Relaxed structures from a DFT study of Rh on Ru's site at the coherent twin boundary on (111) in Ru (Fm-3m)

They can include metastable forms and reference structures, such as a clean host or a free molecule. Learned potentials proposed many of the starting structures, and made any amorphous part.

A guest at one site (RhRu191), relaxed in r2SCAN:
192
Lattice="8.0305 -4.6364 0 0 9.2729 0 0 0 34.8831" pbc="T T T"
Ru 4.014 -2.318 0.039
Ru 6.693 -2.318 0.039
Ru 2.677 -0.001 0.04
Ru 5.355 -0.001 0.043
Ru 1.338 2.319 0.04
Ru 4.016 2.319 0.04
Ru 6.691 2.319 0.039
Ru 0 4.636 0.039
Ru 2.677 4.638 0.043
Ru 5.354 4.636 0.039
Ru 8.03 4.636 0.043
Ru 1.339 6.955 0.039
Ru 5.354 -3.091 2.233
Ru 1.339 -0.774 2.231
Ru 4.015 -0.774 2.231
Ru 6.688 -0.77 2.227
Ru -0.001 1.546 2.231
Ru 2.677 1.545 2.229
Ru 5.354 1.546 2.231
Ru 1.337 3.864 2.231
Ru 4.016 3.864 2.231
Ru 6.696 3.866 2.227
Ru 0 6.182 2.233
Ru 2.677 6.177 2.227
Ru 2.677 -1.539 4.406
Ru 5.356 -1.548 4.397
Ru 1.339 0.773 4.395
Ru 4.015 0.773 4.395
Ru 6.695 0.772 4.397
Ru 0.005 3.088 4.406
Ru 2.677 3.091 4.395
Ru 5.348 3.088 4.406
Ru 8.028 3.088 4.397
Ru 1.337 5.412 4.397
Ru 4.016 5.412 4.397
Ru 6.689 5.408 4.397
Ru 4.013 -2.316 6.624
Ru 6.695 -2.318 6.624
Ru 2.677 -0.016 6.601
Ru 5.355 -0.001 6.625
Ru 1.325 2.326 6.601
Ru 4.029 2.326 6.601
Ru 6.689 2.319 6.624
Ru 0.001 4.633 6.624
Ru 2.677 4.638 6.625
Ru 5.353 4.633 6.624
Ru 8.03 4.636 6.625
Ru 1.341 6.957 6.624
Ru 5.354 -3.091 8.762
Ru 1.34 -0.775 8.762
Ru 4.013 -0.775 8.762
Ru 6.692 -0.773 8.762
Ru -0.001 1.548 8.762
Rh 2.677 1.545 8.762
Ru 5.354 1.548 8.762
Ru 1.336 3.863 8.762
Ru 4.018 3.863 8.762
Ru 6.693 3.864 8.762
Ru 0 6.182 8.762
Ru 2.677 6.181 8.762
Ru 4.013 -2.316 10.899
Ru 6.695 -2.318 10.899
Ru 2.677 -0.016 10.922
Ru 5.355 -0.001 10.898
Ru 1.325 2.326 10.922
Ru 4.029 2.326 10.922
Ru 6.689 2.319 10.899
Ru 0.001 4.633 10.899
Ru 2.677 4.638 10.898
Ru 5.353 4.633 10.899
Ru 8.03 4.636 10.898
Ru 1.341 6.957 10.899
Ru 2.677 -1.539 13.117
Ru 5.356 -1.548 13.127
Ru 1.339 0.773 13.128
Ru 4.015 0.773 13.128
Ru 6.695 0.772 13.127
Ru 0.005 3.088 13.117
Ru 2.677 3.091 13.128
Ru 5.348 3.088 13.117
Ru 8.028 3.088 13.127
Ru 1.337 5.412 13.127
Ru 4.016 5.412 13.127
Ru 6.689 5.408 13.127
Ru 5.354 -3.091 15.29
Ru 1.339 -0.774 15.292
Ru 4.015 -0.774 15.292
Ru 6.688 -0.77 15.296
Ru -0.001 1.546 15.292
Ru 2.677 1.545 15.294
Ru 5.354 1.546 15.292
Ru 1.337 3.864 15.292
Ru 4.016 3.864 15.292
Ru 6.696 3.866 15.296
Ru 0 6.182 15.29
Ru 2.677 6.177 15.296
Ru 4.014 -2.318 17.484
Ru 6.693 -2.318 17.484
Ru 2.677 -0.001 17.483
Ru 5.355 -0.001 17.48
Ru 1.338 2.319 17.483
Ru 4.016 2.319 17.483
Ru 6.691 2.319 17.484
Ru 0 4.636 17.484
Ru 2.677 4.638 17.48
Ru 5.354 4.636 17.484
Ru 8.03 4.636 17.48
Ru 1.339 6.955 17.484
Ru 6.692 -3.864 19.674
Ru 2.677 -1.546 19.673
Ru 5.353 -1.545 19.674
Ru 1.339 0.773 19.673
Ru 4.015 0.773 19.673
Ru 6.692 0.773 19.674
Ru 0 3.091 19.673
Ru 2.677 3.09 19.673
Ru 5.354 3.091 19.673
Ru 1.338 5.409 19.674
Ru 4.015 5.409 19.674
Ru 0 7.728 19.674
Ru 5.354 -3.091 21.839
Ru 1.338 -0.773 21.84
Ru 4.015 -0.773 21.84
Ru 6.692 -0.773 21.84
Ru 0 1.545 21.84
Ru 2.677 1.545 21.841
Ru 5.354 1.545 21.84
Ru 1.339 3.864 21.84
Ru 4.015 3.864 21.84
Ru 6.692 3.864 21.84
Ru 0 6.182 21.839
Ru 2.677 6.182 21.84
Ru 4.016 -2.318 24.065
Ru 6.692 -2.318 24.065
Ru 0 0 24.066
Ru 2.677 0.001 24.066
Ru 5.354 0 24.066
Ru 1.339 2.318 24.066
Ru 4.015 2.318 24.066
Ru 6.692 2.318 24.065
Ru 0 4.637 24.065
Ru 2.677 4.637 24.066
Ru 5.354 4.637 24.065
Ru 1.338 6.955 24.065
Ru 6.692 -3.864 26.203
Ru 2.677 -1.546 26.203
Ru 5.354 -1.545 26.203
Ru 1.338 0.773 26.203
Ru 4.015 0.773 26.203
Ru 6.692 0.773 26.203
Ru 0 3.091 26.203
Ru 2.677 3.091 26.203
Ru 5.354 3.091 26.203
Ru 1.339 5.409 26.203
Ru 4.015 5.409 26.203
Ru 0 7.728 26.203
Ru 4.016 -2.318 28.341
Ru 6.692 -2.318 28.341
Ru 0 0 28.341
Ru 2.677 0.001 28.341
Ru 5.354 0 28.341
Ru 1.339 2.318 28.341
Ru 4.015 2.318 28.341
Ru 6.692 2.318 28.341
Ru 0 4.637 28.341
Ru 2.677 4.637 28.341
Ru 5.354 4.637 28.341
Ru 1.338 6.955 28.341
Ru 5.354 -3.091 30.567
Ru 1.338 -0.773 30.566
Ru 4.015 -0.773 30.566
Ru 6.692 -0.773 30.567
Ru 0 1.545 30.566
Ru 2.677 1.545 30.566
Ru 5.354 1.545 30.566
Ru 1.339 3.864 30.566
Ru 4.015 3.864 30.566
Ru 6.692 3.864 30.567
Ru 0 6.182 30.567
Ru 2.677 6.182 30.567
Ru 6.692 -3.864 32.732
Ru 2.677 -1.546 32.733
Ru 5.353 -1.545 32.732
Ru 1.339 0.773 32.733
Ru 4.015 0.773 32.733
Ru 6.692 0.773 32.732
Ru 0 3.091 32.733
Ru 2.677 3.09 32.733
Ru 5.354 3.091 32.733
Ru 1.338 5.409 32.732
Ru 4.015 5.409 32.732
Ru 0 7.728 32.732

A guest at one site (RhRu191), relaxed in r2SCAN:
192
Lattice="8.0305 -4.6364 0 0 9.2729 0 0 0 34.8831" pbc="T T T"
Ru 4.013 -2.317 0.037
Ru 6.692 -2.318 0.04
Ru 0 0 0.041
Ru 2.677 0 0.04
Ru 5.354 0 0.043
Ru 1.338 2.318 0.04
Ru 4.017 2.319 0.037
Ru 6.692 2.318 0.04
Ru 0 4.634 0.037
Ru 2.677 4.636 0.043
Ru 5.354 4.636 0.04
Ru 1.339 6.955 0.04
Ru 5.355 -3.092 2.235
Ru 1.338 -0.773 2.232
Ru 4.017 -0.773 2.23
Ru 6.691 -0.771 2.23
Ru 0 1.545 2.232
Ru 2.675 1.545 2.235
Ru 5.353 1.544 2.23
Ru 1.339 3.865 2.23
Ru 4.014 3.864 2.23
Ru 6.692 3.864 2.232
Ru 0 6.184 2.235
Ru 2.678 6.181 2.23
Ru 6.687 -3.861 4.388
Ru 2.676 -1.545 4.402
Ru 5.355 -1.547 4.396
Ru 1.344 0.776 4.388
Ru 4.013 0.772 4.396
Ru 6.693 0.775 4.396
Ru 0 3.09 4.402
Ru 2.675 3.09 4.396
Ru 5.355 3.092 4.402
Ru 1.338 5.411 4.396
Ru 4.017 5.409 4.396
Ru 0 7.721 4.388
Ru 4.014 -2.317 6.624
Ru 6.689 -2.303 6.624
Rh 0 0 6.605
Ru 2.692 -0.005 6.624
Ru 5.354 0 6.627
Ru 1.342 2.334 6.624
Ru 4.017 2.319 6.624
Ru 6.681 2.307 6.624
Ru 0 4.635 6.624
Ru 2.677 4.636 6.627
Ru 5.339 4.632 6.624
Ru 1.35 6.944 6.624
Ru 5.355 -3.092 8.76
Ru 1.337 -0.772 8.768
Ru 4.016 -0.773 8.764
Ru 6.692 -0.772 8.764
Ru 0 1.544 8.768
Ru 2.675 1.544 8.76
Ru 5.354 1.545 8.764
Ru 1.339 3.864 8.764
Ru 4.015 3.864 8.764
Ru 6.693 3.864 8.768
Ru 0 6.184 8.76
Ru 2.677 6.181 8.764
Ru 4.015 -2.318 10.898
Ru 6.697 -2.316 10.9
Ru 0 0 10.908
Ru 2.676 -0.005 10.9
Ru 5.354 0 10.901
Ru 1.334 2.32 10.9
Ru 4.016 2.319 10.898
Ru 6.688 2.322 10.9
Ru 0 4.636 10.898
Ru 2.677 4.636 10.901
Ru 5.354 4.631 10.9
Ru 1.343 6.958 10.9
Ru 6.69 -3.862 13.126
Ru 2.676 -1.545 13.124
Ru 5.354 -1.546 13.126
Ru 1.341 0.774 13.126
Ru 4.015 0.773 13.126
Ru 6.693 0.773 13.126
Ru 0 3.09 13.124
Ru 2.677 3.09 13.126
Ru 5.354 3.091 13.124
Ru 1.338 5.41 13.126
Ru 4.016 5.409 13.126
Ru 0 7.725 13.126
Ru 5.353 -3.091 15.293
Ru 1.338 -0.773 15.292
Ru 4.015 -0.772 15.292
Ru 6.692 -0.773 15.292
Ru 0 1.545 15.292
Ru 2.677 1.546 15.293
Ru 5.354 1.546 15.292
Ru 1.338 3.863 15.292
Ru 4.016 3.864 15.292
Ru 6.692 3.864 15.292
Ru 0 6.181 15.293
Ru 2.676 6.182 15.292
Ru 4.015 -2.318 17.483
Ru 6.692 -2.318 17.482
Ru 0 0 17.482
Ru 2.677 0 17.482
Ru 5.354 0 17.483
Ru 1.339 2.318 17.482
Ru 4.015 2.318 17.483
Ru 6.692 2.318 17.482
Ru 0 4.637 17.483
Ru 2.677 4.636 17.483
Ru 5.354 4.637 17.482
Ru 1.338 6.954 17.482
Ru 6.692 -3.864 19.674
Ru 2.677 -1.545 19.674
Ru 5.354 -1.546 19.674
Ru 1.338 0.773 19.674
Ru 4.015 0.773 19.674
Ru 6.692 0.773 19.674
Ru 0 3.091 19.674
Ru 2.677 3.091 19.674
Ru 5.354 3.091 19.674
Ru 1.338 5.409 19.674
Ru 4.015 5.409 19.674
Ru 0 7.728 19.674
Ru 5.354 -3.091 21.84
Ru 1.339 -0.773 21.84
Ru 4.015 -0.773 21.84
Ru 6.692 -0.773 21.84
Ru 0 1.546 21.84
Ru 2.677 1.545 21.84
Ru 5.354 1.546 21.84
Ru 1.338 3.864 21.84
Ru 4.015 3.864 21.84
Ru 6.692 3.864 21.84
Ru 0 6.182 21.84
Ru 2.677 6.182 21.84
Ru 4.015 -2.318 24.066
Ru 6.692 -2.318 24.066
Ru 0 0 24.066
Ru 2.677 0 24.066
Ru 5.354 0 24.066
Ru 1.339 2.318 24.066
Ru 4.015 2.318 24.066
Ru 6.692 2.318 24.066
Ru 0 4.637 24.066
Ru 2.677 4.636 24.066
Ru 5.354 4.637 24.066
Ru 1.338 6.955 24.066
Ru 6.692 -3.864 26.203
Ru 2.677 -1.545 26.203
Ru 5.354 -1.545 26.203
Ru 1.338 0.773 26.203
Ru 4.015 0.773 26.203
Ru 6.692 0.773 26.203
Ru 0 3.091 26.203
Ru 2.677 3.091 26.203
Ru 5.354 3.091 26.203
Ru 1.339 5.409 26.203
Ru 4.015 5.409 26.203
Ru 0 7.727 26.203
Ru 4.015 -2.318 28.341
Ru 6.692 -2.318 28.34
Ru 0 0 28.341
Ru 2.677 0 28.34
Ru 5.354 0 28.341
Ru 1.338 2.318 28.34
Ru 4.015 2.318 28.341
Ru 6.692 2.318 28.34
Ru 0 4.636 28.341
Ru 2.677 4.636 28.341
Ru 5.354 4.636 28.34
Ru 1.339 6.955 28.34
Ru 5.354 -3.091 30.567
Ru 1.338 -0.773 30.566
Ru 4.015 -0.773 30.566
Ru 6.692 -0.773 30.566
Ru 0 1.545 30.566
Ru 2.677 1.545 30.567
Ru 5.354 1.546 30.566
Ru 1.338 3.864 30.566
Ru 4.015 3.864 30.566
Ru 6.692 3.864 30.566
Ru 0 6.182 30.567
Ru 2.677 6.182 30.566
Ru 6.692 -3.864 32.733
Ru 2.677 -1.546 32.734
Ru 5.354 -1.546 32.732
Ru 1.339 0.773 32.733
Ru 4.015 0.773 32.732
Ru 6.693 0.773 32.732
Ru 0 3.091 32.734
Ru 2.677 3.09 32.732
Ru 5.353 3.091 32.734
Ru 1.338 5.409 32.732
Ru 4.016 5.41 32.732
Ru 0 7.727 32.733

A guest at one site (RhRu191), relaxed in r2SCAN:
192
Lattice="8.0305 -4.6364 0 0 9.2729 0 0 0 34.8831" pbc="T T T"
Ru 6.696 -2.32 0.046
Ru 0.001 0 0.041
Ru 2.676 0 0.041
Ru 5.357 -0.001 0.039
Ru 8.03 0.003 0.039
Ru 1.338 2.318 0.041
Ru 4.012 2.316 0.046
Ru 6.69 2.316 0.039
Ru 2.678 4.64 0.039
Ru 5.35 4.636 0.039
Ru 1.338 6.959 0.046
Ru 4.018 6.952 0.039
Ru 5.356 -3.092 2.23
Ru 8.023 -3.087 2.221
Ru 4.013 -0.771 2.236
Ru 6.694 -0.774 2.23
Ru 2.684 1.55 2.221
Ru 5.351 1.545 2.23
Ru 1.338 3.861 2.236
Ru 4.013 3.862 2.23
Ru 6.695 3.865 2.236
Ru 0.001 6.184 2.23
Ru 2.676 6.184 2.23
Ru 1.338 8.492 2.221
Ru 5.354 -1.545 4.397
Ru 8.022 -1.534 4.398
Rh 1.338 0.773 4.409
Ru 4.029 0.774 4.398
Ru 6.692 0.773 4.397
Ru 2.685 3.102 4.398
Ru 5.354 3.091 4.397
Ru 8.025 3.078 4.398
Ru 1.338 5.409 4.397
Ru 4.015 5.409 4.397
Ru 6.678 5.411 4.398
Ru 2.682 7.715 4.398
Ru 4.013 -2.317 6.625
Ru 6.695 -2.32 6.622
Ru 2.685 -0.005 6.633
Ru 5.351 0.001 6.625
Ru 1.338 2.328 6.633
Ru 4.012 2.316 6.622
Ru 6.694 2.32 6.625
Ru 0.001 4.634 6.625
Ru 2.676 4.634 6.625
Ru 5.356 4.637 6.625
Ru 8.022 4.632 6.633
Ru 1.338 6.958 6.622
Ru 5.353 -3.09 8.762
Ru 1.338 -0.773 8.761
Ru 4.016 -0.773 8.76
Ru 6.691 -0.773 8.762
Ru 0 1.545 8.761
Ru 2.677 1.545 8.761
Ru 5.354 1.546 8.762
Ru 1.338 3.864 8.76
Ru 4.016 3.864 8.762
Ru 6.692 3.863 8.76
Ru 0 6.181 8.762
Ru 2.676 6.181 8.762
Ru 6.693 -2.318 10.898
Ru 0.001 0 10.9
Ru 2.676 0 10.9
Ru 5.354 0.002 10.9
Ru 8.029 0 10.9
Ru 1.338 2.318 10.9
Ru 4.015 2.318 10.898
Ru 6.693 2.317 10.9
Ru 2.679 4.636 10.9
Ru 5.353 4.638 10.9
Ru 1.338 6.955 10.898
Ru 4.014 6.953 10.9
Ru 6.692 -3.864 13.125
Ru 2.677 -1.545 13.125
Ru 5.353 -1.545 13.127
Ru 1.338 0.773 13.124
Ru 4.015 0.772 13.125
Ru 6.692 0.773 13.124
Ru 0.001 3.091 13.125
Ru 2.676 3.091 13.125
Ru 5.355 3.091 13.127
Ru 1.338 5.408 13.127
Ru 4.015 5.409 13.124
Ru 0 7.728 13.125
Ru 5.354 -3.091 15.291
Ru 1.338 -0.773 15.291
Ru 4.015 -0.773 15.291
Ru 6.692 -0.773 15.291
Ru 0 1.546 15.291
Ru 2.677 1.546 15.291
Ru 5.354 1.546 15.291
Ru 1.338 3.864 15.291
Ru 4.015 3.863 15.291
Ru 6.692 3.864 15.291
Ru 0 6.182 15.291
Ru 2.677 6.182 15.291
Ru 4.015 -2.318 17.483
Ru 6.692 -2.318 17.482
Ru 0 0 17.483
Ru 2.677 0 17.483
Ru 5.354 0 17.483
Ru 1.338 2.318 17.483
Ru 4.015 2.318 17.482
Ru 6.692 2.318 17.483
Ru 0 4.637 17.483
Ru 2.677 4.637 17.483
Ru 5.353 4.637 17.483
Ru 1.338 6.955 17.482
Ru 6.692 -3.864 19.673
Ru 2.677 -1.545 19.673
Ru 5.354 -1.545 19.673
Ru 1.338 0.773 19.673
Ru 4.015 0.773 19.673
Ru 6.692 0.773 19.674
Ru 0 3.091 19.673
Ru 2.677 3.091 19.673
Ru 5.354 3.091 19.673
Ru 1.338 5.409 19.673
Ru 4.015 5.409 19.674
Ru 0 7.727 19.673
Ru 5.354 -3.091 21.839
Ru 1.338 -0.773 21.839
Ru 4.015 -0.773 21.839
Ru 6.692 -0.773 21.839
Ru 0 1.545 21.839
Ru 2.677 1.545 21.839
Ru 5.354 1.546 21.839
Ru 1.338 3.864 21.839
Ru 4.015 3.864 21.839
Ru 6.692 3.864 21.839
Ru 0 6.182 21.839
Ru 2.677 6.182 21.839
Ru 4.015 -2.318 24.066
Ru 6.692 -2.318 24.065
Ru 0 0 24.065
Ru 2.677 0 24.065
Ru 5.354 0 24.066
Ru 1.338 2.318 24.065
Ru 4.015 2.318 24.065
Ru 6.692 2.318 24.066
Ru 0 4.636 24.066
Ru 2.677 4.636 24.066
Ru 5.354 4.636 24.066
Ru 1.338 6.955 24.065
Ru 6.692 -3.864 26.203
Ru 2.677 -1.546 26.203
Ru 5.354 -1.546 26.203
Ru 1.338 0.773 26.202
Ru 4.015 0.773 26.203
Ru 6.692 0.773 26.203
Ru 0 3.091 26.203
Ru 2.677 3.091 26.203
Ru 5.353 3.091 26.203
Ru 1.338 5.409 26.203
Ru 4.015 5.409 26.203
Ru 0 7.727 26.203
Ru 4.015 -2.318 28.34
Ru 6.692 -2.318 28.342
Ru 0.001 0 28.34
Ru 2.676 0 28.34
Ru 5.354 0 28.34
Ru 1.338 2.318 28.34
Ru 4.015 2.318 28.342
Ru 6.692 2.318 28.34
Ru 0 4.636 28.34
Ru 2.677 4.636 28.34
Ru 5.354 4.636 28.34
Ru 1.338 6.955 28.342
Ru 5.354 -3.091 30.566
Ru 1.338 -0.773 30.567
Ru 4.016 -0.773 30.568
Ru 6.692 -0.773 30.566
Ru 0 1.546 30.567
Ru 2.677 1.546 30.567
Ru 5.354 1.546 30.566
Ru 1.338 3.864 30.568
Ru 4.015 3.863 30.566
Ru 6.692 3.864 30.568
Ru 0 6.182 30.566
Ru 2.676 6.182 30.566
Ru 6.692 -3.864 32.733
Ru 2.677 -1.545 32.733
Ru 5.351 -1.544 32.729
Ru 1.338 0.773 32.732
Ru 4.015 0.773 32.733
Ru 6.692 0.773 32.736
Ru 0 3.091 32.733
Ru 2.677 3.091 32.733
Ru 5.356 3.092 32.729
Ru 1.338 5.406 32.729
Ru 4.015 5.409 32.736
Ru 0 7.727 32.733

A guest at one site (RhRu191), relaxed in r2SCAN:
192
Lattice="8.0305 -4.6364 0 0 9.2729 0 0 0 34.8831" pbc="T T T"
Ru 4.014 -2.316 0.04
Ru 6.695 -2.319 0.04
Ru 0.002 0.001 0.043
Ru 2.677 -0.008 0.031
Ru 5.352 0.001 0.043
Ru 1.332 2.322 0.031
Ru 4.022 2.322 0.031
Ru 6.689 2.318 0.04
Ru 0.002 4.634 0.04
Ru 2.677 4.635 0.043
Ru 5.352 4.634 0.04
Ru 1.339 6.957 0.04
Ru 5.354 -3.091 2.232
Ru 8.018 -3.092 2.232
Ru 4.022 -0.783 2.232
Ru 6.692 -0.773 2.232
Rh 2.677 1.545 2.228
Ru 5.366 1.545 2.232
Ru 1.333 3.875 2.232
Ru 4.021 3.875 2.232
Ru 6.692 3.864 2.232
Ru 0 6.182 2.232
Ru 2.677 6.182 2.232
Ru 1.331 8.489 2.232
Ru 6.696 -3.863 4.4
Ru 2.677 -1.544 4.394
Ru 5.352 -1.542 4.4
Ru 1.331 0.769 4.409
Ru 4.023 0.769 4.409
Ru 6.688 0.773 4.4
Ru 0.001 3.09 4.394
Ru 2.677 3.099 4.409
Ru 5.353 3.09 4.394
Ru 1.34 5.406 4.4
Ru 4.014 5.406 4.4
Ru 0.002 7.73 4.4
Ru 6.688 -2.318 6.625
Ru 0.004 0.002 6.619
Ru 2.677 0.002 6.624
Ru 5.35 0.002 6.619
Ru 8.029 0.003 6.625
Ru 1.34 2.317 6.624
Ru 4.014 2.317 6.624
Ru 6.696 2.318 6.625
Ru 2.677 4.632 6.619
Ru 5.356 4.64 6.625
Ru 1.337 6.951 6.625
Ru 4.017 6.951 6.625
Ru 5.354 -3.091 8.76
Ru 1.338 -0.773 8.762
Ru 4.016 -0.773 8.762
Ru 6.693 -0.773 8.764
Ru 0 1.545 8.762
Ru 2.677 1.545 8.762
Ru 5.354 1.545 8.762
Ru 1.339 3.864 8.762
Ru 4.015 3.864 8.762
Ru 6.692 3.863 8.764
Ru 0 6.182 8.76
Ru 2.677 6.182 8.764
Ru 4.014 -2.318 10.9
Ru 6.693 -2.317 10.9
Ru 0 0 10.898
Ru 2.677 -0.001 10.9
Ru 5.354 0 10.898
Ru 1.338 2.319 10.9
Ru 4.016 2.319 10.9
Ru 6.691 2.319 10.9
Ru 0 4.635 10.9
Ru 2.677 4.637 10.898
Ru 5.354 4.635 10.9
Ru 1.34 6.955 10.9
Ru 6.692 -3.863 13.126
Ru 2.677 -1.545 13.125
Ru 5.354 -1.546 13.126
Ru 1.339 0.773 13.126
Ru 4.015 0.773 13.126
Ru 6.693 0.773 13.126
Ru 0 3.091 13.125
Ru 2.677 3.09 13.126
Ru 5.354 3.091 13.125
Ru 1.338 5.409 13.126
Ru 4.016 5.409 13.126
Ru 0 7.727 13.126
Ru 5.354 -3.091 15.291
Ru 1.338 -0.773 15.292
Ru 4.015 -0.773 15.292
Ru 6.692 -0.773 15.292
Ru 0 1.545 15.292
Ru 2.677 1.545 15.291
Ru 5.354 1.545 15.292
Ru 1.339 3.864 15.292
Ru 4.015 3.864 15.292
Ru 6.692 3.864 15.292
Ru 0 6.182 15.291
Ru 2.677 6.182 15.292
Ru 4.015 -2.318 17.482
Ru 6.692 -2.318 17.482
Ru 0 0 17.482
Ru 2.677 0 17.482
Ru 5.354 0 17.482
Ru 1.338 2.318 17.482
Ru 4.015 2.318 17.482
Ru 6.692 2.318 17.482
Ru 0 4.637 17.482
Ru 2.677 4.636 17.482
Ru 5.354 4.637 17.482
Ru 1.338 6.955 17.482
Ru 6.692 -3.864 19.673
Ru 2.677 -1.545 19.674
Ru 5.354 -1.545 19.673
Ru 1.338 0.773 19.673
Ru 4.015 0.773 19.673
Ru 6.692 0.773 19.673
Ru 0 3.091 19.674
Ru 2.677 3.091 19.673
Ru 5.354 3.091 19.674
Ru 1.338 5.409 19.673
Ru 4.015 5.409 19.673
Ru 0 7.727 19.673
Ru 5.354 -3.091 21.84
Ru 1.339 -0.773 21.839
Ru 4.015 -0.773 21.839
Ru 6.692 -0.773 21.839
Ru 0 1.546 21.839
Ru 2.677 1.545 21.84
Ru 5.354 1.546 21.839
Ru 1.338 3.864 21.839
Ru 4.015 3.864 21.839
Ru 6.692 3.864 21.839
Ru 0 6.182 21.84
Ru 2.677 6.182 21.839
Ru 4.016 -2.319 24.065
Ru 6.692 -2.318 24.065
Ru 0 0 24.065
Ru 2.677 0.001 24.065
Ru 5.353 0 24.065
Ru 1.339 2.318 24.065
Ru 4.015 2.318 24.065
Ru 6.693 2.318 24.065
Ru 0 4.637 24.065
Ru 2.677 4.636 24.065
Ru 5.354 4.637 24.065
Ru 1.338 6.954 24.065
Ru 6.692 -3.864 26.203
Ru 2.677 -1.545 26.203
Ru 5.354 -1.545 26.203
Ru 1.338 0.773 26.203
Ru 4.015 0.773 26.203
Ru 6.692 0.773 26.203
Ru 0 3.091 26.203
Ru 2.677 3.091 26.203
Ru 5.354 3.091 26.203
Ru 1.339 5.409 26.203
Ru 4.015 5.409 26.203
Ru 0 7.728 26.203
Ru 4.015 -2.318 28.339
Ru 6.692 -2.318 28.339
Ru 2.677 0 28.341
Ru 5.355 0 28.342
Ru 1.338 2.318 28.341
Ru 4.015 2.318 28.341
Ru 6.692 2.319 28.339
Ru 0 4.636 28.339
Ru 2.677 4.637 28.342
Ru 5.354 4.636 28.339
Ru 1.339 6.955 28.339
Ru -0.001 9.272 28.342
Ru 5.354 -3.091 30.569
Ru 1.339 -0.773 30.567
Ru 4.015 -0.773 30.567
Ru 6.691 -0.772 30.564
Ru 0 1.546 30.567
Ru 2.677 1.545 30.566
Ru 5.354 1.546 30.567
Ru 1.338 3.863 30.567
Ru 4.016 3.863 30.567
Ru 6.693 3.864 30.564
Ru 0 6.182 30.569
Ru 2.677 6.18 30.564
Ru 2.677 -1.542 32.737
Ru 5.356 -1.547 32.731
Ru 1.339 0.773 32.734
Ru 4.015 0.773 32.734
Ru 6.695 0.772 32.731
Ru 0.003 3.089 32.737
Ru 2.677 3.091 32.734
Ru 5.351 3.089 32.737
Ru 8.029 3.089 32.731
Ru 1.338 5.412 32.731
Ru 4.016 5.412 32.731
Ru 6.69 5.408 32.731
